Relaxed structures: F-43m InAs(110) on P-43n Ag3PO4(110)

2 cells of InAs(110) on 1 of Ag3PO4(110), with [001] along [001]; the film is strained by −1.7% and −1.7% in the plane and +1.4% along its normal. The learned potential PET-MAD placed the film on the substrate, for up to three pairs of terminations. DFT then relaxed up to 6 Å on each side of the interface, with the rest of the substrate held and the rest of the film rigid, and the same atoms of each slab alone.

The interface (36 Ag, 22 As, 22 In, 48 O and 12 P atoms), relaxed in r2SCAN+rVV10:
140
Lattice="5.9819 0 0 0 8.4597 0 0 0 61.44" pbc="T T F"
Ag 5.541 6.856 6.659
O 4.981 4.511 6.946
O 1.556 8.362 6.877
Ag 3.026 3.537 7.321
Ag 5.742 1.019 7.437
O 3.6 1.22 7.66
O 0.921 3.062 7.843
O 3.572 7.17 7.888
P 2.695 8.443 7.909
P 5.959 4.258 8.11
O 0.85 5.512 8.366
O 2.064 0.127 9.346
Ag 3.128 5.499 9.317
O 5.114 3.979 9.404
Ag 5.921 7.225 9.437
Ag 4.878 1.975 10.146
Ag 1.935 2.198 10.12
O 2.109 4.237 11.07
O 5.065 8.457 11.089
Ag 2.924 7.513 11.285
Ag 5.949 5.133 11.357
P 0 0 12.355
O 0.893 1.264 12.355
O 3.885 2.966 12.355
P 2.991 4.23 12.355
O 3.885 5.494 12.355
O 0.893 7.196 12.355
Ag 2.991 1.058 13.413
Ag 0 3.172 13.413
O 5.088 0 13.619
O 2.097 4.23 13.619
Ag 1.496 6.345 14.47
Ag 4.486 6.345 14.47
O 2.097 0 15.321
O 5.088 4.23 15.321
Ag 0 1.058 15.528
Ag 2.991 3.172 15.528
P 2.991 0 16.585
O 3.885 1.264 16.585
O 0.893 2.966 16.585
P 0 4.23 16.585
O 0.893 5.494 16.585
O 3.885 7.196 16.585
Ag 2.991 5.287 17.643
Ag 0 7.402 17.643
O 2.097 0 17.849
O 5.088 4.23 17.849
Ag 1.496 2.115 18.7
Ag 4.486 2.115 18.7
O 5.088 0 19.551
O 2.097 4.23 19.551
Ag 0 5.287 19.758
Ag 2.991 7.402 19.758
P 0 0 20.815
O 0.893 1.264 20.815
O 3.885 2.966 20.815
P 2.991 4.23 20.815
O 3.885 5.494 20.815
O 0.893 7.196 20.815
Ag 2.991 1.058 21.872
Ag 0 3.172 21.872
O 5.088 0 22.079
O 2.097 4.23 22.079
Ag 1.496 6.345 22.93
Ag 4.486 6.345 22.93
O 2.097 0 23.781
O 5.088 4.23 23.781
Ag 0 1.058 23.987
Ag 2.991 3.172 23.987
P 2.991 0 25.045
O 3.885 1.264 25.045
O 0.893 2.966 25.045
P 0 4.23 25.045
O 0.893 5.494 25.045
O 3.885 7.196 25.045
Ag 2.966 5.22 26.091
Ag 5.936 7.488 26.126
O 5.073 4.221 26.312
O 2.094 8.428 26.309
Ag 1.698 2.066 27.185
Ag 4.758 2.131 27.239
O 1.802 4.207 27.899
Ag 3.125 7.322 28.08
O 5.232 0.156 28.236
Ag 5.671 5.459 28.185
O 1.627 0.509 29.046
O 3.617 3.023 29.207
P 2.628 4.225 29.216
O 3.46 5.523 29.313
P 0.222 8.439 29.425
O 0.291 6.946 29.808
Ag 5.634 3.31 30.162
O 1.66 4.136 30.424
O 5.727 0.818 30.645
Ag 2.672 1.356 30.802
Ag 2.065 6.673 31.091
As 3.991 6.773 32.585
As 3.883 2.459 32.659
In 5.481 0.435 32.762
In 5.336 4.597 32.866
As 1.127 0.353 34.825
As 1.077 4.628 34.845
In 2.686 6.712 34.844
In 2.603 2.506 34.925
In 5.63 0.372 37.02
As 4.095 2.494 37.072
In 5.608 4.621 37.051
As 4.078 6.728 37.065
As 1.086 0.38 39.233
In 2.615 2.495 39.233
As 1.086 4.61 39.233
In 2.615 6.725 39.233
In 5.606 0.38 41.416
As 4.077 2.495 41.415
In 5.606 4.61 41.416
As 4.077 6.725 41.415
As 1.086 0.38 43.598
In 2.615 2.495 43.599
As 1.086 4.61 43.598
In 2.615 6.725 43.599
In 5.606 0.38 45.782
As 4.077 2.495 45.781
In 5.606 4.61 45.782
As 4.077 6.725 45.781
As 1.086 0.38 47.964
In 2.615 2.495 47.965
As 1.086 4.61 47.964
In 2.615 6.725 47.965
In 5.581 0.384 50.109
In 5.581 4.614 50.109
As 4.044 2.499 50.171
As 4.044 6.729 50.171
As 1.093 0.389 52.288
As 1.093 4.619 52.288
In 2.625 2.503 52.416
In 2.625 6.733 52.416
In 5.158 0.389 54.031
In 5.158 4.618 54.031
As 3.851 2.503 54.775
As 3.851 6.733 54.775

The strained slab of F-43m InAs(110) alone (22 As and 22 In atoms), relaxed in r2SCAN+rVV10:
44
Lattice="5.9819 0 0 0 8.4597 0 0 0 35.84" pbc="T T F"
As 3.828 2.49 6.742
As 3.83 6.72 6.743
In 5.137 0.378 7.484
In 5.136 4.606 7.485
In 2.603 2.487 9.099
In 2.603 6.718 9.1
As 1.068 0.372 9.23
As 1.068 4.602 9.231
As 4.019 2.491 11.349
As 4.019 6.72 11.349
In 5.557 0.375 11.408
In 5.558 4.606 11.409
As 1.061 0.374 13.555
In 2.589 2.489 13.555
As 1.061 4.604 13.555
In 2.589 6.719 13.555
In 5.58 0.374 15.738
As 4.052 2.489 15.738
In 5.58 4.604 15.738
As 4.052 6.719 15.738
As 1.061 0.374 17.921
In 2.589 2.489 17.921
As 1.061 4.604 17.921
In 2.589 6.719 17.921
In 5.58 0.374 20.104
As 4.052 2.489 20.104
In 5.58 4.604 20.104
As 4.052 6.719 20.104
As 1.061 0.374 22.287
In 2.589 2.489 22.287
As 1.061 4.604 22.287
In 2.589 6.719 22.287
In 5.555 0.379 24.432
In 5.555 4.609 24.432
As 4.018 2.494 24.494
As 4.018 6.724 24.494
As 1.067 0.383 26.611
As 1.067 4.613 26.611
In 2.6 2.498 26.738
In 2.6 6.728 26.738
In 5.133 0.383 28.354
In 5.133 4.613 28.354
As 3.826 2.497 29.098
As 3.826 6.727 29.098
